Relaxed surfaces of AgTe3 (Im-3m)

Miller indices refer to the conventional cell with roughly a = 6.1 Å. A slab's termination, or an adsorbate's site, needn't be the most stable one. Unless it was free, the lattice is the bulk crystal's, which may come from another functional.

A (321) slab (7 Ag and 21 Te atoms), relaxed in r2SCAN+rVV10 with the first 12 atoms held:
28
Lattice="5.2606 0 0 -1.7535 13.1221 0 0 0 24.9524" pbc="T T F"
Te 1.754 5.155 10.447
Te 3.507 11.716 10.447
Ag 0 2.812 11.259
Te 1.754 9.373 11.259
Te 3.507 0.469 12.07
Te 0 7.03 12.07
Te 3.507 4.686 12.882
Ag 0 11.248 12.882
Te 1.754 2.343 13.694
Te 3.507 8.904 13.694
Te 0 0 14.506
Ag 1.754 6.561 14.506
Te 5.084 1.291 7.333
Te 1.932 8.027 7.421
Te 0.18 5.77 8.04
Ag 1.699 12.298 8.297
Te 0.252 9.923 8.561
Te 3.633 3.303 8.699
Te 1.555 0.969 9.531
Ag 3.605 7.458 9.647
Te 1.635 10.848 15.436
Te 0.025 4.096 15.711
Ag 3.394 1.919 16.043
Ag -1.228 10.071 16.613
Te 0.407 7.912 16.751
Te 0.036 12.709 16.856
Te 3.56 5.969 17.006
Te 1.749 3.51 17.791
